Relaxed structures: P63/mmc Ru(10-11) on Fm-3m SrO(100)

3 cells of Ru(10-11) on 3 of SrO(100), with [2-1-1-3] along [001]; the film is strained by +3.3% and −2.3% in the plane and −0.1% along its normal. The learned potential PET-MAD placed the film on the substrate, for up to three pairs of terminations. DFT then relaxed up to 6 Å on each side of the interface, with the rest of the substrate held and the rest of the film rigid, and the same atoms of each slab alone.

The interface (O21Ru36Sr21), relaxed in r2SCAN+rVV10:
78
Lattice="3.6408 3.6408 0 -7.2816 3.6408 0 0 0 43.2" pbc="T T F"
Sr 0 0 7.286
Sr -3.641 3.641 7.286
Sr 0 3.641 7.286
O -1.821 1.816 7.357
O -5.462 5.457 7.357
O -1.821 5.457 7.357
O -0.001 0.001 9.838
Sr -1.82 1.822 9.836
Sr 1.821 1.822 9.836
O -3.642 3.642 9.838
O -0.001 3.642 9.838
Sr -1.82 5.463 9.836
Sr 0 0 12.418
O -1.82 1.82 12.418
O 1.82 1.82 12.418
Sr -3.641 3.641 12.418
Sr 0 3.641 12.418
O -1.82 5.461 12.418
O 0 0 14.992
Sr -1.82 1.82 14.992
Sr 1.82 1.82 14.992
O -3.641 3.641 14.992
O 0 3.641 14.992
Sr -1.82 5.461 14.992
Sr 0 0 17.567
O -1.82 1.82 17.567
O 1.82 1.82 17.567
Sr -3.641 3.641 17.567
Sr 0 3.641 17.567
O -1.82 5.461 17.567
Sr -1.822 1.837 20.124
O -0.037 3.693 20.129
Sr -5.458 5.459 20.126
Sr -1.82 5.477 20.123
O -3.61 7.249 20.142
O -3.637 3.655 20.164
O 1.817 1.819 22.51
O -1.853 1.865 22.518
Sr 0.069 3.618 22.703
Sr -0.086 0.061 22.752
Sr -3.623 3.669 22.833
O -1.797 5.507 23.191
Ru -1.728 5.515 25.258
Ru -0.423 3.088 25.64
Ru -6.453 4.413 25.624
Ru -2.761 1.743 25.843
Ru 2.155 3.008 25.867
Ru -3.91 4.205 25.889
Ru -0.779 1.356 27.53
Ru -2.021 3.763 27.527
Ru -3.187 6.229 27.489
Ru -4.293 2.436 27.805
Ru 0.565 3.701 27.841
Ru -5.476 4.901 27.875
Ru -2.394 2.012 29.571
Ru 2.46 3.206 29.572
Ru -3.601 4.417 29.574
Ru 0.182 1.893 29.92
Ru -5.883 3.11 29.904
Ru -1.026 4.329 29.907
Ru -3.986 2.656 31.599
Ru 0.869 3.869 31.599
Ru -5.199 5.083 31.599
Ru -0.197 0.13 31.935
Ru -1.411 2.558 31.935
Ru -2.624 4.985 31.935
Ru 0.482 2.1 33.682
Ru -5.586 3.313 33.682
Ru -0.732 4.527 33.682
Ru -3.012 3.2 33.984
Ru 1.843 4.413 33.984
Ru -4.225 5.627 33.984
Ru 0.148 0.379 35.656
Ru -1.066 2.806 35.656
Ru -2.28 5.233 35.656
Ru 1.492 2.66 35.936
Ru -4.576 3.874 35.936
Ru 0.278 5.088 35.936

The strained slab of P63/mmc Ru(10-11) alone (Ru36), relaxed in r2SCAN+rVV10:
36
Lattice="3.6408 3.6408 0 -7.2816 3.6408 0 0 0 24" pbc="T T F"
Ru -0.413 3.175 6.82
Ru -6.481 4.388 6.82
Ru -1.626 5.602 6.82
Ru -2.706 1.799 7.105
Ru 2.148 3.013 7.105
Ru -3.92 4.226 7.105
Ru -0.778 1.418 8.762
Ru -1.991 3.845 8.762
Ru -3.205 6.272 8.762
Ru -4.273 2.508 9.069
Ru 0.581 3.721 9.069
Ru -5.487 4.935 9.069
Ru -2.378 2.045 10.818
Ru 2.477 3.259 10.818
Ru -3.591 4.472 10.818
Ru 0.203 1.943 11.157
Ru -5.865 3.156 11.157
Ru -1.011 4.37 11.157
Ru -3.971 2.705 12.843
Ru 0.883 3.918 12.843
Ru -5.185 5.132 12.843
Ru -0.183 0.179 13.179
Ru -1.396 2.606 13.179
Ru -2.61 5.034 13.179
Ru 0.496 2.148 14.926
Ru -5.572 3.362 14.926
Ru -0.717 4.576 14.926
Ru -2.997 3.249 15.228
Ru 1.857 4.462 15.228
Ru -4.211 5.676 15.228
Ru 0.162 0.428 16.899
Ru -1.052 2.855 16.899
Ru -2.265 5.282 16.899
Ru 1.506 2.709 17.179
Ru -4.562 3.923 17.179
Ru 0.292 5.136 17.179
